Relaxed surfaces of OsPt8Co23 (Amm2)

Miller indices refer to the conventional cell with roughly a = 4.2 Å, b = 10.4 Å, c = 17.9 Å. A slab's termination, or an adsorbate's site, needn't be the most stable one. Unless it was free, the lattice is the bulk crystal's, which may come from another functional.

A (100) slab (69 Co, 3 Os and 24 Pt atoms, net moment 145.8 μB), relaxed in r2SCAN with the first 32 atoms held:
96
Lattice="10.3897 0 0 -5.1302 9.0348 0 0 0 24.7174" pbc="T T F"
Co 5.127 0.045 11.325
Co 7.831 0.04 11.325
Os 10.336 0.031 11.325
Co 2.698 0.069 11.325
Co 3.915 2.178 11.325
Co 9.092 2.206 11.325
Pt 1.335 2.304 11.325
Pt 6.508 2.26 11.325
Co 0.1 4.576 11.325
Co 2.547 4.566 11.325
Co 5.299 4.555 11.325
Co 7.752 4.554 11.325
Co 1.329 6.688 11.325
Pt 3.915 6.736 11.325
Co 6.532 6.655 11.325
Pt -1.27 6.788 11.325
Co 7.9 1.45 13.392
Co -0.041 1.494 13.392
Co 2.695 1.468 13.392
Co 5.133 1.466 13.392
Pt -1.271 3.771 13.392
Pt 3.919 3.767 13.392
Co 6.519 3.847 13.392
Co 1.322 3.873 13.392
Co -2.632 5.96 13.392
Co 0.105 5.987 13.392
Co 2.544 5.973 13.392
Co 5.314 5.966 13.392
Pt -3.784 8.251 13.392
Pt 1.353 8.278 13.392
Co 3.941 8.333 13.392
Co -1.223 8.381 13.392
Pt 1.33 2.292 7.113
Pt 3.923 6.747 7.113
Co 2.66 0.036 7.237
Co 7.79 0.018 7.244
Os 10.351 0.023 7.175
Pt 6.5 2.264 7.16
Co 9.091 2.252 7.244
Co 6.542 6.704 7.237
Pt -1.251 6.776 7.166
Co 5.162 0.02 7.277
Co 3.908 2.225 7.277
Co 0.071 4.544 7.276
Co 2.596 4.537 7.278
Co 5.254 4.538 7.277
Co 7.791 4.536 7.277
Co 1.343 6.729 7.276
Co -0.029 1.482 9.206
Co 2.677 1.473 9.221
Co 5.145 1.466 9.236
Co 7.889 1.456 9.235
Co 1.329 3.848 9.226
Co 6.525 3.837 9.236
Co -2.625 5.968 9.231
Co 0.104 5.988 9.239
Co 2.569 5.979 9.226
Co 5.301 5.979 9.221
Co 3.956 8.328 9.206
Co -1.226 8.37 9.231
Pt -1.266 3.765 9.292
Pt 3.924 3.764 9.298
Pt -3.789 8.254 9.258
Pt 1.361 8.276 9.292
Pt 1.332 2.307 15.431
Pt 6.505 2.262 15.414
Pt 3.911 6.738 15.431
Pt -1.274 6.79 15.417
Co 5.133 0.039 15.482
Co 7.823 0.029 15.5
Os 10.348 0.024 15.511
Co 2.673 0.059 15.501
Co 3.91 2.185 15.481
Co 9.097 2.217 15.5
Co 0.087 4.572 15.491
Co 2.555 4.561 15.485
Co 5.29 4.555 15.481
Co 7.76 4.552 15.482
Co 1.326 6.702 15.491
Co 6.528 6.681 15.501
Co 5.171 1.487 17.434
Co 7.853 1.477 17.43
Co 6.52 3.804 17.434
Co -2.592 6.005 17.445
Co 0.059 6.014 17.445
Co -1.242 8.324 17.445
Co -0.004 1.538 17.499
Co 2.654 1.489 17.454
Co 1.323 3.831 17.454
Co 2.581 5.992 17.454
Co 5.275 5.992 17.454
Co 3.92 8.279 17.499
Pt -1.277 3.783 17.581
Pt 3.924 3.764 17.559
Pt -3.822 8.273 17.632
Pt 1.339 8.278 17.581

A (011) slab (46 Co, 2 Os and 16 Pt atoms, net moment 96.4 μB), relaxed in r2SCAN with the first 32 atoms held:
64
Lattice="4.1349 0 0 0 10.3897 0 0 0 30.9861" pbc="T T F"
Pt 0 1.335 11.673
Pt 0 6.508 11.718
Co 0 3.915 11.8
Co 0 9.092 11.772
Co 2.067 2.695 12.51
Co 2.067 5.133 12.511
Co 2.067 7.9 12.528
Co 2.067 10.349 12.484
Co 0 2.698 13.909
Co 0 5.127 13.932
Co 0 7.831 13.938
Os 0 10.336 13.947
Co 2.067 3.907 14.632
Pt 2.067 6.483 14.734
Co 2.067 9.071 14.68
Pt 2.067 1.346 14.761
Pt 0 3.86 16.225
Co 0 6.46 16.325
Pt 0 9.045 16.276
Co 0 1.272 16.357
Co 2.067 0.054 17.046
Co 2.067 5.235 17.025
Co 2.067 7.675 17.039
Co 2.067 2.498 17.052
Co 0 5.231 18.436
Co 0 7.677 18.447
Co 0 0.04 18.458
Co 0 2.492 18.458
Co 2.067 6.452 19.14
Co 2.067 1.259 19.165
Pt 2.067 3.859 19.241
Pt 2.067 9.049 19.246
Pt 0 3.921 7.224
Pt 0 9.106 7.232
Co 0 1.319 7.371
Co 0 6.514 7.391
Co 2.067 0.11 7.99
Co 2.067 2.528 7.99
Co 2.067 5.307 8.003
Co 2.067 7.716 8.005
Co 0 0.104 9.406
Co 0 2.544 9.397
Co 0 5.294 9.42
Co 0 7.729 9.426
Co 2.067 1.319 10.116
Co 2.067 6.511 10.143
Pt 2.067 3.913 10.213
Pt 2.067 9.11 10.205
Pt 0 1.263 20.747
Pt 0 6.461 20.722
Co 0 3.848 20.821
Co 0 9.054 20.809
Co 2.067 5.08 21.523
Co 2.067 7.832 21.539
Co 2.067 10.265 21.534
Co 2.067 2.654 21.559
Co 0 7.868 22.941
Co 0 2.598 22.984
Os 0 5.076 23.049
Co 0 10.261 22.954
Co 2.067 3.813 23.639
Co 2.067 9.038 23.578
Pt 2.067 1.228 23.733
Pt 2.067 6.48 23.779

A (001) slab (46 Co, 2 Os and 16 Pt atoms, net moment 96.6 μB), relaxed in r2SCAN with the first 32 atoms held:
64
Lattice="4.1349 0 0 0 10.4542 0 0 0 30.8418" pbc="T T F"
Pt 2.067 0 11.743
Pt 2.067 5.227 11.678
Co 2.067 2.624 11.776
Co 2.067 7.83 11.776
Co 0 1.417 12.482
Co 0 3.852 12.474
Co 0 6.602 12.474
Co 0 9.037 12.482
Co 2.067 1.4 13.891
Co 2.067 3.85 13.884
Co 2.067 6.604 13.884
Co 2.067 9.054 13.891
Co 0 2.619 14.594
Co 0 7.835 14.594
Pt 0 0 14.652
Pt 0 5.227 14.673
Co 2.067 0 16.243
Pt 2.067 2.608 16.169
Pt 2.067 7.847 16.169
Co 2.067 5.227 16.283
Co 0 1.221 16.949
Co 0 3.974 16.933
Co 0 6.48 16.933
Co 0 9.233 16.949
Co 2.067 1.215 18.359
Co 2.067 3.957 18.378
Co 2.067 6.497 18.378
Co 2.067 9.239 18.359
Co 0 0 19.069
Os 0 5.227 19.103
Pt 0 2.564 19.159
Pt 0 7.89 19.159
Pt 2.067 2.625 7.173
Pt 2.067 7.829 7.173
Co 2.067 5.227 7.335
Co 2.067 0 7.398
Co 0 1.256 7.946
Co 0 9.198 7.946
Co 0 4.018 7.956
Co 0 6.436 7.956
Co 2.067 1.284 9.395
Co 2.067 4.012 9.368
Co 2.067 6.443 9.368
Co 2.067 9.17 9.395
Os 0 0 10.127
Co 0 5.227 10.095
Pt 0 2.669 10.184
Pt 0 7.785 10.184
Pt 2.067 0 20.66
Co 2.067 2.602 20.747
Pt 2.067 5.227 20.725
Co 2.067 7.852 20.747
Co 0 1.383 21.457
Co 0 3.809 21.466
Co 0 6.645 21.466
Co 0 9.071 21.457
Co 2.067 1.392 22.873
Co 2.067 3.809 22.887
Co 2.067 6.646 22.887
Co 2.067 9.062 22.873
Co 0 2.604 23.496
Co 0 7.85 23.496
Pt 0 0 23.639
Pt 0 5.227 23.621

A (010) slab (46 Co, 2 Os and 16 Pt atoms, net moment 98.3 μB), relaxed in r2SCAN:
64
Lattice="4.1349 0 0 0 17.9581 0 0 0 27.2605" pbc="T T F"
Co 0 11.318 7.436
Co 2.067 12.569 7.432
Pt 0 8.977 8.505
Co 2.067 10.516 8.537
Co 0 13.389 8.523
Pt 2.067 14.92 8.454
Co 2.067 8.158 9.845
Co 0 11.25 9.777
Co 2.067 12.67 9.77
Co 0 15.746 9.773
Co 2.067 17.129 9.783
Co 0 6.805 9.884
Pt 2.067 1.613 10.882
Pt 0 4.439 10.915
Os 0 17.947 10.921
Co 2.067 6.05 11.017
Co 2.067 15.095 11.029
Co 0 8.865 11.066
Pt 2.067 10.453 11.139
Pt 0 13.483 11.123
Co 0 6.737 12.249
Co 2.067 17.201 12.241
Co 2.067 3.729 12.34
Co 2.067 8.16 12.285
Co 0 15.779 12.256
Co 0 2.302 12.36
Co 0 11.284 12.47
Co 2.067 12.667 12.469
Co 2.067 1.613 13.52
Co 0 4.407 13.537
Pt 0 0.004 13.635
Pt 2.067 5.991 13.643
Pt 0 8.983 13.626
Pt 2.067 14.97 13.617
Co 2.067 10.592 13.741
Co 0 13.386 13.723
Co 0 2.305 14.79
Co 2.067 3.688 14.791
Co 0 11.281 14.9
Co 2.067 12.708 14.921
Co 0 6.8 15.004
Co 2.067 8.222 15.019
Co 0 15.716 15.012
Co 2.067 17.139 14.975
Pt 2.067 1.474 16.122
Pt 0 4.504 16.137
Co 2.067 6.116 16.231
Co 2.067 15.029 16.243
Co 0 17.844 16.194
Os 0 8.968 16.34
Pt 0 13.418 16.346
Pt 2.067 10.592 16.379
Co 0 15.784 17.377
Co 2.067 17.137 17.415
Co 0 2.271 17.484
Co 2.067 3.69 17.49
Co 0 6.767 17.488
Co 2.067 8.15 17.477
Co 2.067 1.537 18.723
Co 0 4.41 18.737
Pt 2.067 5.941 18.806
Pt 0 17.956 18.756
Co 0 2.339 19.824
Co 2.067 3.59 19.829
